Relaxed surfaces of NiSO4 (Cmcm)

Miller indices refer to the conventional cell with roughly a = 5.2 Å, b = 7.8 Å, c = 6.3 Å. A slab's termination, or an adsorbate's site, needn't be the most stable one. Unless it was free, the lattice is the bulk crystal's, which may come from another functional.

A (011) slab with H added as an adsorbate (1 H, 8 Ni, 32 O and 8 S atoms, net moment 0.1 μB), relaxed in r2SCAN+U with the first 16 atoms held:
49
Lattice="5.1702 0 0 0 10.0912 0 0 0 23.4903" pbc="T T F"
O 2.569 1.679 5.625
O 1.355 8.871 5.814
O 3.773 8.9 5.807
O 2.587 6.801 5.919
S 2.573 8.241 6.349
Ni 5.156 9.92 6.809
S 2.575 1.887 7.035
Ni 2.582 5.198 6.97
O 2.577 3.31 7.452
O 1.349 1.247 7.685
O 3.808 1.252 7.678
O 2.583 8.35 7.82
O 5.164 3.797 8.224
O 1.203 5.877 8.256
O 3.953 5.877 8.258
O 5.166 8.713 8.408
S 5.163 5.143 8.778
Ni 0.005 1.979 9.098
Ni 2.563 7.12 9.329
S 5.139 8.95 9.838
O 0.002 0.27 10.202
O 0.001 5.226 10.227
O 1.157 8.249 10.446
O 3.912 8.304 10.426
O 3.809 2.755 10.489
O 1.364 2.733 10.619
O 2.598 0.661 10.775
O 2.585 5.772 10.782
S 2.625 2.075 11.11
Ni 0.008 3.941 11.753
Ni 2.496 9.025 11.808
S 2.599 5.871 12.235
O 2.771 2.311 12.541
O 2.61 7.245 12.743
O 1.393 5.162 12.779
O 3.818 5.167 12.759
O 1.436 9.893 13.447
O 0.101 2.766 13.464
O 0.031 7.92 13.613
Ni 1.857 1.759 14.142
Ni 0.022 6.006 14.155
S 0.685 8.966 14.4
S 4.805 3.01 14.896
O 4.644 9.819 14.901
O 3.398 2.675 15.107
O 5.095 4.387 15.296
H 4.961 0.52 15.416
O 1.493 8.534 15.492
O 0.493 2.042 15.664

A (011) slab with H added as an adsorbate (1 H, 8 Ni, 32 O and 8 S atoms, net moment 0.9 μB), relaxed in r2SCAN+U with the first 16 atoms held:
49
Lattice="5.1702 0 0 0 10.0912 0 0 0 23.4903" pbc="T T F"
O 2.569 1.679 5.625
O 1.355 8.871 5.814
O 3.773 8.9 5.807
O 2.587 6.801 5.919
S 2.573 8.241 6.349
Ni 5.156 9.92 6.809
S 2.575 1.887 7.035
Ni 2.582 5.198 6.97
O 2.577 3.31 7.452
O 1.349 1.247 7.685
O 3.808 1.252 7.678
O 2.583 8.35 7.82
O 5.164 3.797 8.224
O 1.203 5.877 8.256
O 3.953 5.877 8.258
O 5.166 8.713 8.408
S 5.164 5.143 8.779
Ni 5.157 1.985 9.118
Ni 2.581 7.113 9.311
S 5.167 8.955 9.835
O 5.158 0.268 10.204
O 5.168 5.224 10.225
O 1.208 8.28 10.437
O 3.964 8.265 10.441
O 1.348 2.71 10.581
O 3.778 2.728 10.593
O 2.584 5.767 10.748
O 2.58 0.638 10.798
S 2.565 2.049 11.169
Ni 5.156 3.898 11.744
Ni 2.604 9.008 11.798
S 2.554 5.776 12.201
O 2.549 2.26 12.609
O 1.42 5.011 12.723
O 3.832 5.225 12.717
O 2.413 7.187 12.737
H 1.033 7.425 13.207
O 5.103 2.663 13.268
O 1.201 9.745 13.314
O 3.915 9.655 13.324
O 0.073 7.629 13.539
S 5.161 9.155 13.972
Ni 2.525 1.11 14.214
Ni 4.83 5.773 14.407
S 5.105 2.702 14.747
O 3.955 1.905 15.24
O 1.179 2.067 15.243
O 5.012 4.067 15.288
O 5.152 9.254 15.383

A (011) slab with H added as an adsorbate (1 H, 8 Ni, 32 O and 8 S atoms, net moment 0.2 μB), relaxed in r2SCAN+U with the first 16 atoms held:
49
Lattice="5.1702 0 0 0 10.0912 0 0 0 23.4903" pbc="T T F"
O 2.569 1.679 5.625
O 1.355 8.871 5.814
O 3.773 8.9 5.807
O 2.587 6.801 5.919
S 2.573 8.241 6.349
Ni 5.156 9.92 6.809
S 2.575 1.887 7.035
Ni 2.582 5.198 6.97
O 2.577 3.31 7.452
O 1.349 1.247 7.685
O 3.808 1.252 7.678
O 2.583 8.35 7.82
O 5.164 3.797 8.224
O 1.203 5.877 8.256
O 3.953 5.877 8.258
O 5.166 8.713 8.408
S 5.163 5.144 8.778
Ni 5.151 1.983 9.127
Ni 2.6 7.114 9.322
S 0.031 8.944 9.834
O 5.141 0.26 10.211
O 5.147 5.23 10.226
O 4.041 8.203 10.446
O 1.272 8.316 10.406
O 1.325 2.736 10.623
O 3.757 2.75 10.628
O 2.556 0.666 10.821
O 2.529 5.811 10.821
S 2.542 2.071 11.203
Ni 5.09 3.934 11.749
Ni 2.697 9.019 11.748
S 2.47 5.881 12.272
O 2.53 2.265 12.649
O 1.254 5.177 12.77
O 3.675 5.195 12.819
O 2.395 7.278 12.777
O 5.128 2.683 13.274
O 3.815 9.75 13.462
H 1.467 8.491 13.748
O 1.045 9.37 13.921
Ni 2.58 1.155 14.293
Ni 5.098 5.701 14.318
O 4.631 7.601 14.258
S 4.709 9.034 14.44
S 5.146 2.722 14.749
O 1.029 1.804 15.24
O 3.838 2.263 15.269
O 0.243 4.073 15.276
O 4.54 9.533 15.756

A (011) slab with H added as an adsorbate (1 H, 8 Ni, 32 O and 8 S atoms, net moment 0.3 μB), relaxed in r2SCAN+U with the first 16 atoms held:
49
Lattice="5.1702 0 0 0 10.0912 0 0 0 23.4903" pbc="T T F"
O 2.569 1.679 5.625
O 1.355 8.871 5.814
O 3.773 8.9 5.807
O 2.587 6.801 5.919
S 2.573 8.241 6.349
Ni 5.156 9.92 6.809
S 2.575 1.887 7.035
Ni 2.582 5.198 6.97
O 2.577 3.31 7.452
O 1.349 1.247 7.685
O 3.808 1.252 7.678
O 2.583 8.35 7.82
O 5.164 3.797 8.224
O 1.203 5.877 8.256
O 3.953 5.877 8.258
O 5.166 8.713 8.408
S 5.164 5.144 8.774
Ni 5.159 1.978 9.112
Ni 2.578 7.117 9.33
S 5.163 8.953 9.838
O 5.159 0.269 10.201
O 5.168 5.238 10.22
O 1.2 8.274 10.44
O 3.953 8.274 10.438
O 1.351 2.73 10.568
O 3.788 2.732 10.576
O 2.572 0.655 10.826
O 2.589 5.752 10.772
S 2.568 2.07 11.165
Ni 5.159 3.912 11.694
Ni 2.577 8.988 11.837
S 2.584 5.817 12.228
O 2.56 2.322 12.601
O 1.374 5.096 12.74
O 3.79 5.101 12.755
O 2.571 7.184 12.757
O 5.16 2.65 13.27
O 1.212 9.736 13.283
O 3.934 9.754 13.281
O 5.132 7.73 13.808
S 5.151 9.166 13.958
Ni 2.548 1.012 14.123
Ni 0.056 5.804 14.187
S 5.008 2.773 14.708
O 3.748 2.221 15.202
O 0.131 4.095 15.238
O 0.949 1.813 15.33
O 5.158 9.601 15.359
H 0.494 0.891 15.496

A (011) slab with H added as an adsorbate (1 H, 8 Ni, 32 O and 8 S atoms, net moment 0.4 μB), relaxed in r2SCAN+U with the first 16 atoms held:
49
Lattice="5.1702 0 0 0 10.0912 0 0 0 23.4903" pbc="T T F"
O 2.569 1.679 5.625
O 1.355 8.871 5.814
O 3.773 8.9 5.807
O 2.587 6.801 5.919
S 2.573 8.241 6.349
Ni 5.156 9.92 6.809
S 2.575 1.887 7.035
Ni 2.582 5.198 6.97
O 2.577 3.31 7.452
O 1.349 1.247 7.685
O 3.808 1.252 7.678
O 2.583 8.35 7.82
O 5.164 3.797 8.224
O 1.203 5.877 8.256
O 3.953 5.877 8.258
O 5.166 8.713 8.408
S 5.164 5.144 8.776
Ni 5.16 1.983 9.109
Ni 2.579 7.109 9.321
S 5.164 8.955 9.836
O 5.161 0.271 10.202
O 5.167 5.234 10.223
O 1.202 8.276 10.438
O 3.957 8.275 10.439
O 1.353 2.728 10.564
O 3.789 2.731 10.571
O 2.575 0.654 10.837
O 2.588 5.763 10.773
S 2.57 2.075 11.162
Ni 5.157 3.915 11.715
Ni 2.581 8.985 11.812
S 2.582 5.829 12.229
O 2.562 2.335 12.596
O 1.371 5.119 12.741
O 3.788 5.123 12.758
O 2.572 7.205 12.751
O 5.155 2.649 13.258
O 1.21 9.722 13.297
O 3.94 9.749 13.318
O 5.128 7.717 13.887
S 5.158 9.147 13.929
Ni 2.539 1.105 14.152
Ni 0.045 5.749 14.235
S 5.086 2.719 14.719
O 3.798 2.191 15.217
O 0.167 4.061 15.25
O 0.978 1.773 15.267
O 0.014 9.57 15.399
H 0.352 0.469 15.477

A (011) slab (8 Ni, 32 O and 8 S atoms), relaxed in r2SCAN+U with the first 16 atoms held:
48
Lattice="5.1702 0 0 0 10.0912 0 0 0 23.4903" pbc="T T F"
O 2.569 1.679 5.625
O 1.355 8.871 5.814
O 3.773 8.9 5.807
O 2.587 6.801 5.919
S 2.573 8.241 6.349
Ni 5.156 9.92 6.809
S 2.575 1.887 7.035
Ni 2.582 5.198 6.97
O 2.577 3.31 7.452
O 1.349 1.247 7.685
O 3.808 1.252 7.678
O 2.583 8.35 7.82
O 5.164 3.797 8.224
O 1.203 5.877 8.256
O 3.953 5.877 8.258
O 5.166 8.713 8.408
S 5.164 5.143 8.773
Ni 5.163 1.969 9.113
Ni 2.577 7.139 9.335
S 5.163 8.95 9.842
O 5.163 0.268 10.199
O 5.165 5.232 10.221
O 1.204 8.277 10.443
O 3.952 8.277 10.441
O 1.367 2.72 10.554
O 3.789 2.72 10.554
O 2.578 0.638 10.799
O 2.578 5.764 10.775
S 2.578 2.047 11.155
Ni 5.163 3.858 11.661
Ni 2.578 9.027 11.883
S 2.578 5.853 12.222
O 2.578 2.286 12.589
O 1.368 5.119 12.738
O 3.787 5.119 12.739
O 2.577 7.199 12.772
O 5.163 2.648 13.176
O 1.222 9.746 13.314
O 3.933 9.746 13.314
O 5.163 7.685 13.546
Ni 5.163 5.797 14.026
S 5.163 9.109 13.961
Ni 2.579 1.075 14.186
S 5.164 2.755 14.648
O 5.165 4.195 15.078
O 1.202 2.109 15.186
O 3.954 2.111 15.186
O 5.163 9.318 15.371

A (011) slab (8 Ni, 32 O and 8 S atoms), relaxed in RPBE:
48
Lattice="5.2664 0 0 0 10.4338 0 0 0 23.7652" pbc="T T F"
O 2.633 1.738 6.822
O 1.406 9.135 7.076
O 3.86 9.135 7.076
O 2.633 7.014 7.184
S 2.633 8.481 7.629
Ni 0 10.24 8.068
S 2.633 1.983 8.248
Ni 2.633 5.395 8.258
O 2.633 3.425 8.651
O 1.381 1.332 8.913
O 3.886 1.332 8.913
O 2.633 8.589 9.119
O 0 3.92 9.538
O 1.228 6.039 9.584
O 4.038 6.039 9.584
O 0 9.044 9.708
S 0 5.282 10.1
Ni 0 2.044 10.396
Ni 2.633 7.43 10.702
S 0 9.314 11.161
O 0 0.318 11.493
O 0 5.37 11.571
O 1.229 8.643 11.785
O 4.037 8.643 11.785
O 1.404 2.81 11.981
O 3.863 2.81 11.981
O 2.633 6.083 12.195
O 2.633 0.701 12.273
S 2.633 2.139 12.605
Ni 0 4.023 13.063
Ni 2.633 9.409 13.37
S 2.633 6.171 13.666
O 2.633 2.409 14.058
O 1.405 5.414 14.182
O 3.861 5.414 14.182
O 2.633 7.533 14.228
O 0 2.863 14.647
O 1.252 10.121 14.852
O 4.014 10.121 14.852
O 0 8.028 15.114
Ni 0 6.058 15.508
S 0 9.469 15.518
Ni 2.633 1.213 15.698
S 0 2.972 16.137
O 0 4.439 16.581
O 1.227 2.318 16.69
O 4.039 2.318 16.69
O 0 9.715 16.944

A (011) slab with H added as an adsorbate (1 H, 8 Ni, 32 O and 8 S atoms, net moment 1.3 μB), relaxed in RPBE with the first 31 atoms held:
49
Lattice="5.2664 0 0 0 10.4338 0 0 0 23.7652" pbc="T T F"
O 2.633 1.738 5.572
O 1.406 9.135 5.826
O 3.86 9.135 5.826
O 2.633 7.014 5.934
S 2.633 8.481 6.379
Ni 0 10.24 6.818
S 2.633 1.983 6.998
Ni 2.633 5.395 7.008
O 2.633 3.425 7.401
O 1.381 1.332 7.663
O 3.886 1.332 7.663
O 2.633 8.589 7.869
O 0 3.92 8.288
O 1.228 6.039 8.334
O 4.038 6.039 8.334
O 0 9.044 8.458
S 0 5.282 8.85
Ni 0 2.044 9.146
Ni 2.633 7.43 9.452
S 0 9.314 9.911
O 0 0.318 10.243
O 0 5.37 10.321
O 1.229 8.643 10.535
O 4.037 8.643 10.535
O 1.404 2.81 10.731
O 3.863 2.81 10.731
O 2.633 6.083 10.945
O 2.633 0.701 11.023
S 2.633 2.139 11.355
Ni 0 4.023 11.813
Ni 2.633 9.409 12.12
S 2.61 6.137 12.413
O 2.757 2.424 12.803
O 1.378 5.41 12.948
O 3.844 5.368 12.91
O 2.651 7.504 12.993
O 4.191 9.961 13.375
O 1.347 10.021 13.702
O 0.175 2.993 13.838
S 0.049 9.521 14.213
Ni 5.085 6.174 14.281
O 0.092 8.08 14.546
Ni 1.991 2.566 14.552
S 4.909 3.233 15.273
O 3.727 2.34 15.538
O 4.557 4.663 15.49
H 4.562 0.56 15.582
O 5.108 10.172 15.655
O 0.801 2.795 16.129

A (011) slab with H added as an adsorbate (1 H, 8 Ni, 32 O and 8 S atoms, net moment 1.4 μB), relaxed in RPBE with the first 31 atoms held:
49
Lattice="5.2664 0 0 0 10.4338 0 0 0 23.7652" pbc="T T F"
O 2.633 1.738 5.572
O 1.406 9.135 5.826
O 3.86 9.135 5.826
O 2.633 7.014 5.934
S 2.633 8.481 6.379
Ni 0 10.24 6.818
S 2.633 1.983 6.998
Ni 2.633 5.395 7.008
O 2.633 3.425 7.401
O 1.381 1.332 7.663
O 3.886 1.332 7.663
O 2.633 8.589 7.869
O 0 3.92 8.288
O 1.228 6.039 8.334
O 4.038 6.039 8.334
O 0 9.044 8.458
S 0 5.282 8.85
Ni 0 2.044 9.146
Ni 2.633 7.43 9.452
S 0 9.314 9.911
O 0 0.318 10.243
O 0 5.37 10.321
O 1.229 8.643 10.535
O 4.037 8.643 10.535
O 1.404 2.81 10.731
O 3.863 2.81 10.731
O 2.633 6.083 10.945
O 2.633 0.701 11.023
S 2.633 2.139 11.355
Ni 0 4.023 11.813
Ni 2.633 9.409 12.12
S 2.64 6.133 12.414
O 2.745 2.417 12.809
O 3.878 5.357 12.895
O 1.421 5.401 12.965
O 2.71 7.501 12.986
O 1.347 10.067 13.613
O 4.139 10.067 13.659
O 0.119 2.963 13.818
O 0.127 7.978 13.827
H 3.746 0.206 14.348
Ni 5.104 6.117 14.34
S 0.24 9.364 14.317
Ni 1.915 2.577 14.531
S 4.839 3.182 15.26
O 3.627 2.343 15.5
O 4.549 4.627 15.507
O 0.171 9.592 15.74
O 0.723 2.696 16.1

A (011) slab (8 Ni, 32 O and 8 S atoms), relaxed in RPBE with the first 31 atoms held:
48
Lattice="5.2664 0 0 0 10.4338 0 0 0 23.7652" pbc="T T F"
O 2.633 1.738 5.572
O 1.406 9.135 5.826
O 3.86 9.135 5.826
O 2.633 7.014 5.934
S 2.633 8.481 6.379
Ni 0 10.24 6.818
S 2.633 1.983 6.998
Ni 2.633 5.395 7.008
O 2.633 3.425 7.401
O 1.381 1.332 7.663
O 3.886 1.332 7.663
O 2.633 8.589 7.869
O 0 3.92 8.288
O 1.228 6.039 8.334
O 4.038 6.039 8.334
O 0 9.044 8.458
S 0 5.282 8.85
Ni 0 2.044 9.146
Ni 2.633 7.43 9.452
S 0 9.314 9.911
O 0 0.318 10.243
O 0 5.37 10.321
O 1.229 8.643 10.535
O 4.037 8.643 10.535
O 1.404 2.81 10.731
O 3.863 2.81 10.731
O 2.633 6.083 10.945
O 2.633 0.701 11.023
S 2.633 2.139 11.355
Ni 0 4.023 11.813
Ni 2.633 9.409 12.12
S 2.648 6.165 12.414
O 2.697 2.421 12.799
O 1.419 5.424 12.948
O 3.892 5.415 12.908
O 2.678 7.529 12.984
O 4.333 9.939 13.09
O 0.095 2.959 13.682
O 1.367 10.261 13.803
Ni 5.261 6.264 14.183
S 5.247 9.634 14.234
O 0.226 8.139 14.337
Ni 1.691 1.805 14.403
S 4.86 3.281 15.144
O 3.466 2.882 15.362
O 5.048 4.754 15.417
O 4.833 10.18 15.506
O 0.573 2.491 15.963

A (011) slab (12 Ni, 48 O and 12 S atoms), relaxed in r2SCAN+rVV10+U:
72
Lattice="5.1659 0 0 0 10.011 0 0 0 28.3231" pbc="T T F"
O 2.583 1.7 6.903
O 1.376 8.824 7.044
O 3.79 8.824 7.044
O 2.583 6.737 7.145
S 2.583 8.177 7.583
Ni 0 9.859 8.034
Ni 2.583 5.144 8.202
S 2.583 1.873 8.319
O 2.583 3.286 8.772
O 1.354 1.224 8.95
O 3.812 1.224 8.95
O 2.583 8.272 9.055
O 0 3.744 9.476
O 1.207 5.82 9.486
O 3.959 5.82 9.486
O 0 8.628 9.594
S 0 5.093 10.019
Ni 0 1.949 10.381
Ni 2.583 7.021 10.552
S 0 8.847 11.028
O 0 0.235 11.424
O 0 5.202 11.464
O 1.209 8.166 11.617
O 3.957 8.166 11.617
O 1.365 2.726 11.828
O 3.801 2.726 11.828
O 2.583 0.653 11.957
O 2.583 5.64 12
S 2.583 2.04 12.393
Ni 0 3.857 12.948
Ni 2.583 8.932 12.974
S 2.583 5.776 13.449
O 2.583 2.223 13.84
O 2.583 7.149 13.929
O 1.368 5.071 13.996
O 3.798 5.071 13.996
O 1.215 9.728 14.328
O 3.951 9.728 14.328
O 0 7.649 14.395
O 0 2.564 14.483
S 0 9.023 14.874
Ni 0 5.866 15.349
Ni 2.583 0.93 15.375
S 0 2.748 15.93
O 0 9.158 16.324
O 0 4.135 16.367
O 1.218 2.061 16.496
O 3.948 2.061 16.496
O 1.374 6.633 16.706
O 3.792 6.633 16.706
O 2.583 4.552 16.899
O 2.583 9.596 16.86
S 2.583 5.951 17.295
Ni 0 7.777 17.771
Ni 2.583 2.838 17.942
S 2.583 9.705 18.304
O 2.583 6.17 18.729
O 2.583 1.043 18.847
O 1.376 8.978 18.837
O 3.79 8.978 18.837
O 0 6.526 19.268
O 1.229 3.563 19.373
O 3.937 3.563 19.373
O 0 1.501 19.551
S 0 2.914 20.004
Ni 0 9.654 20.121
Ni 2.583 4.94 20.289
S 0 6.621 20.74
O 0 8.061 21.178
O 1.207 5.974 21.28
O 3.959 5.974 21.28
O 0 3.087 21.42

A (111) slab (12 Ni, 48 O and 12 S atoms), relaxed in r2SCAN+rVV10+U:
72
Lattice="8.118 0 0 3.2874 8.7684 0 0 0 24.629" pbc="T T F"
O 5.814 0.319 6.905
O 7.457 4.504 7.067
Ni 7.533 0.03 7.875
O 8.655 1.623 7.894
O 4.205 1.785 7.915
O 5.947 6.153 8.012
O 10.187 6.697 7.979
S 5.105 0.67 8.148
S 6.865 5.001 8.26
O 7.689 8.248 8.716
O 2.028 3.272 8.783
Ni 4.001 3.507 8.869
O 5.988 3.881 8.893
Ni 5.753 7.842 8.984
O 6.203 0.993 9.141
S 1.314 2.033 9.085
O 3.794 7.758 9.15
S 2.868 6.539 9.185
O 3.705 5.377 9.32
O 7.852 5.359 9.309
O 2.246 0.984 9.517
O 8.496 2.28 10.254
Ni 6.471 2.628 10.411
O 10.144 6.694 10.412
Ni 8.1 6.9 10.5
O 4.403 2.764 10.729
O 6.076 7.102 10.839
O 8.359 8.636 11.491
O 2.715 4.216 11.627
O 6.73 4.246 11.591
O 4.381 8.566 11.696
S 3.64 3.145 11.974
O 6.808 1.411 12.117
S 5.3 7.506 12.07
Ni 0.776 1.682 12.237
O 8.466 5.782 12.229
O 2.846 1.937 12.39
Ni 2.417 6.036 12.382
S 6.011 0.213 12.549
O 4.504 6.308 12.502
S 7.671 4.574 12.645
O 10.218 7.922 12.923
O 4.581 3.473 13.028
O 8.596 3.503 12.992
O 6.239 7.851 13.128
O 5.235 0.617 13.78
O 6.909 4.955 13.889
Ni 3.211 0.819 14.119
O 1.167 1.025 14.207
Ni 4.84 5.091 14.207
O 2.815 5.439 14.365
O 9.065 6.735 15.102
O 7.607 2.342 15.299
O 3.459 2.36 15.31
S 8.443 1.18 15.433
S 9.997 5.686 15.534
O 5.108 6.726 15.478
O 10.805 8.73 15.469
Ni 8.846 8.646 15.635
O 5.323 3.838 15.726
Ni 7.31 4.212 15.75
O 9.283 4.447 15.836
O 6.91 8.239 15.903
S 4.447 2.718 16.359
S 6.207 7.049 16.471
O 1.124 1.022 16.64
O 5.364 1.566 16.607
O 7.107 5.934 16.704
O 2.656 6.096 16.725
Ni 3.778 7.689 16.744
O 3.854 3.215 17.552
O 5.497 7.4 17.714

A (221) slab (24 Ni, 96 O and 24 S atoms), relaxed in r2SCAN+rVV10+U:
144
Lattice="9.3644 0 0 -2.8498 13.2449 0 0 0 28.8764" pbc="T T F"
O 8.66 1.719 7.013
O 3.91 1.86 7.054
S -0.419 2.228 8.305
O 0.284 3.539 8.291
S 4.238 2.323 8.353
O 5.016 3.595 8.354
O 5.966 9.571 8.905
O 1.106 9.375 8.986
O 7.606 2.486 9.058
O 2.932 2.641 9.138
O 0.334 1.254 9.158
O 4.953 1.297 9.178
O -1.185 7.163 9.201
Ni 1.747 4.293 9.347
O 4.145 7.48 9.345
Ni 6.291 7.626 9.307
Ni 6.556 4.152 9.415
O 0.876 6.066 9.742
O 3.387 5.205 10.026
O 5.695 5.874 10.037
S -0.518 6.239 10.144
O 8.184 4.935 10.22
S 4.251 6.332 10.241
S 1.368 9.773 10.322
S 6.057 9.958 10.317
Ni 1.814 1.52 10.368
Ni 6.484 1.465 10.366
O 2.093 11.077 10.411
O 6.818 11.189 10.461
O 4.698 10.076 10.943
O 6.713 8.778 11.007
O 5.906 3.247 11.126
O 1.223 3.308 11.091
O 2.074 8.745 11.126
O 0.006 9.997 11.055
O 3.466 1.372 11.498
O 8.169 1.392 11.471
O -0.57 6.837 11.55
Ni 3.563 11.649 11.553
Ni -0.987 11.652 11.577
O 4.151 6.807 11.668
O 0.885 0.231 11.816
O 5.566 0.247 11.825
S 4.149 0.404 12.336
S 8.826 0.397 12.302
Ni -0.996 8.731 12.268
Ni 3.63 8.741 12.315
O 5.307 12.347 12.296
O 0.688 12.326 12.353
S 1.355 3.8 12.502
S 6.037 3.764 12.53
O 2.034 5.085 12.476
O 6.704 5.051 12.513
O -0.043 3.99 13.027
O 4.631 3.961 13.032
O -1.598 10.588 13.172
O 3.082 10.577 13.2
O 6.701 2.74 13.322
O 2.013 2.771 13.293
Ni -1.011 5.794 13.341
Ni 3.659 5.776 13.406
O 5.3 8.78 13.448
O 0.619 8.779 13.481
O 4.223 0.907 13.747
O 8.899 0.894 13.722
O 7.366 7.588 13.732
O 2.691 7.583 13.782
O 0.616 6.473 14.298
O 5.307 6.477 14.3
S 1.284 7.77 14.282
S 5.969 7.773 14.258
Ni 3.653 2.803 14.444
Ni 8.36 2.804 14.433
S -1.486 11.082 14.595
S 3.194 11.079 14.619
O -0.818 12.379 14.579
O 3.856 12.376 14.577
O 7.79 4.701 15.13
O 1.797 11.264 15.145
O 6.472 11.27 15.095
O 3.114 4.714 15.154
O -0.821 10.074 15.396
O 3.862 10.072 15.429
Ni 0.81 13.059 15.535
Ni 5.504 13.077 15.471
O 0.635 2.837 15.584
O 5.312 2.868 15.555
O 1.396 8.265 15.705
O 6.081 8.276 15.677
O 2.691 1.617 15.85
O 7.382 1.647 15.844
S 5.976 1.844 16.346
O 0.615 0.523 16.4
O 5.309 0.557 16.364
S 1.294 1.808 16.375
S 7.864 5.203 16.541
O -0.889 6.526 16.524
S 3.187 5.21 16.574
O 3.856 6.506 16.581
Ni 0.794 10.121 16.609
Ni 5.532 10.111 16.561
O 1.763 5.376 17.06
O 6.446 5.361 17.052
O 5.012 12.045 17.208
Ni 0.785 7.201 17.299
Ni 5.6 7.203 17.323
O 0.368 12.016 17.327
O -0.818 4.236 17.378
O 3.844 4.215 17.406
O 1.425 2.3 17.785
O 6.106 2.361 17.751
O -0.208 8.856 17.822
O 7.088 10.107 17.751
O 4.464 8.776 17.934
O 2.45 10.075 17.869
O 2.344 7.663 18.415
Ni 0.834 4.088 18.509
Ni 5.529 4.142 18.51
O 7.07 7.776 18.466
S 3.105 8.894 18.56
S -1.57 9.08 18.554
S 4.912 12.521 18.636
O 3.829 0.673 18.657
S 0.316 12.613 18.732
O 3.468 12.979 18.839
O 8.626 0.402 18.851
O -1.077 12.787 19.134
Ni 0.902 1.314 19.53
Ni 5.457 1.456 19.462
O 5.017 11.372 19.532
Ni 2.872 11.226 19.57
O -0.283 2.967 19.739
O 7.059 4.31 19.699
O 2.315 4.354 19.719
O 0.983 11.69 19.675
O 4.407 3.122 19.818
O -1.308 9.477 19.891
O 3.196 9.281 19.972
O 6.996 2.013 20.522
S 7.775 3.284 20.523
O 2.365 2.069 20.586
S 3.068 3.38 20.572
O 8.103 3.748 21.823
O 3.353 3.888 21.864

A (010) slab (8 Ni, 32 O and 8 S atoms), relaxed in r2SCAN+rVV10+U:
48
Lattice="5.1659 0 0 0 6.2622 0 0 0 29.5485" pbc="T T F"
O 0 0.316 7.081
O 0 2.815 7.081
S 0 1.566 7.779
O 1.257 1.566 8.721
O 3.909 1.566 8.721
Ni 2.583 0.05 9.007
Ni 2.583 3.081 9.007
O 1.238 4.697 9.151
O 3.928 4.697 9.151
S 0 4.697 10.028
O 0 3.474 10.82
O 0 5.92 10.82
O 2.583 0.332 10.969
O 2.583 2.799 10.969
S 2.583 1.566 11.741
O 1.363 1.566 12.622
O 3.803 1.566 12.622
Ni 0 3.138 12.82
Ni 0 6.255 12.82
O 1.367 4.697 13.071
O 3.799 4.697 13.071
S 2.583 4.697 13.964
O 2.583 3.469 14.744
O 2.583 5.924 14.744
O 0 0.338 14.805
O 0 2.793 14.805
S 0 1.566 15.585
O 1.216 1.566 16.478
O 3.95 1.566 16.478
Ni 2.583 0.007 16.729
Ni 2.583 3.124 16.729
O 1.22 4.697 16.927
O 3.946 4.697 16.927
S 0 4.697 17.808
O 0 3.463 18.579
O 0 5.93 18.579
O 2.583 0.342 18.729
O 2.583 2.789 18.729
S 2.583 1.566 19.521
O 1.345 1.566 20.397
O 3.821 1.566 20.397
Ni 0 3.181 20.541
Ni 0 6.212 20.541
O 1.326 4.697 20.828
O 3.84 4.697 20.828
S 2.583 4.697 21.77
O 2.583 3.447 22.468
O 2.583 5.946 22.468

A (011) slab (20 Ni, 80 O and 20 S atoms), relaxed in r2SCAN+rVV10+U with the first 48 atoms held:
120
Lattice="5.1659 0 0 0 10.011 0 0 0 38.0946" pbc="T T F"
O 1.215 9.706 14.319
O 3.951 9.706 14.319
O 0 2.585 14.443
O 0 7.632 14.41
S 0 9.01 14.877
Ni 2.583 0.87 15.383
Ni 0 5.876 15.383
S 0 2.742 15.889
O 0 9.166 16.323
O 1.215 2.046 16.447
O 3.951 2.046 16.447
O 0 4.12 16.356
O 1.368 6.659 16.762
O 3.798 6.659 16.762
O 2.583 4.585 16.853
O 2.583 9.55 16.886
S 2.583 5.963 17.32
Ni 2.583 2.829 17.826
Ni 0 7.834 17.826
S 2.583 9.706 18.332
O 2.583 1.073 18.799
O 2.583 6.119 18.766
O 1.368 9.01 18.89
O 3.798 9.01 18.89
O 1.215 3.612 19.204
O 3.951 3.612 19.204
O 0 1.538 19.296
O 0 6.503 19.328
S 0 2.916 19.762
Ni 2.583 4.788 20.269
Ni 0 9.793 20.269
S 0 6.659 20.775
O 0 3.072 21.209
O 0 8.037 21.242
O 1.215 5.963 21.333
O 3.951 5.963 21.333
O 1.368 0.565 21.647
O 3.798 0.565 21.647
O 2.583 8.502 21.738
O 2.583 3.456 21.771
S 2.583 9.88 22.205
Ni 0 1.741 22.712
Ni 2.583 6.746 22.712
S 2.583 3.612 23.218
O 2.583 0.025 23.652
O 2.583 4.99 23.685
O 1.368 2.916 23.776
O 3.798 2.916 23.776
O 2.583 1.703 6.907
O 1.376 8.833 7.046
O 3.79 8.833 7.046
O 2.583 6.745 7.141
S 2.583 8.184 7.584
Ni 0 9.868 8.036
Ni 2.583 5.15 8.195
S 2.583 1.879 8.323
O 2.583 3.294 8.771
O 1.354 1.231 8.955
O 3.812 1.231 8.955
O 2.583 8.273 9.056
O 0 3.748 9.484
O 1.207 5.824 9.48
O 3.959 5.824 9.48
O 0 8.633 9.592
S 0 5.1 10.016
Ni 0 1.952 10.391
Ni 2.583 7.019 10.551
S 0 8.847 11.026
O 0 0.234 11.428
O 0 5.222 11.46
O 1.208 8.163 11.613
O 3.958 8.163 11.613
O 1.366 2.729 11.835
O 3.8 2.729 11.835
O 2.583 0.652 11.943
O 2.583 5.646 12.01
S 2.583 2.035 12.397
Ni 0 3.883 12.937
Ni 2.583 8.929 12.961
S 2.583 5.784 13.461
O 2.583 2.192 13.846
O 2.583 7.159 13.937
O 1.366 5.083 14.007
O 3.8 5.083 14.007
O 1.217 7.539 24.088
O 3.949 7.539 24.088
O 0 0.419 24.248
O 0 5.463 24.158
S 0 6.838 24.634
Ni 0 3.693 25.133
Ni 2.583 8.739 25.158
S 0 0.576 25.698
O 0 6.976 26.085
O 0 1.959 26.152
O 1.217 9.894 26.26
O 3.949 9.894 26.26
O 1.375 4.459 26.481
O 3.791 4.459 26.481
O 2.583 7.4 26.635
O 2.583 2.377 26.667
S 2.583 3.775 27.069
Ni 0 5.603 27.544
Ni 2.583 0.659 27.704
S 2.583 7.522 28.079
O 2.583 3.988 28.503
O 1.376 6.798 28.615
O 3.79 6.798 28.615
O 2.583 8.874 28.611
O 0 4.349 29.039
O 1.229 1.38 29.14
O 3.937 1.38 29.14
O 0 9.328 29.323
S 0 0.732 29.771
Ni 0 7.472 29.9
Ni 2.583 2.754 30.059
S 0 4.438 30.511
O 1.207 3.79 31.049
O 3.959 3.79 31.049
O 0 5.877 30.954
O 0 0.907 31.187
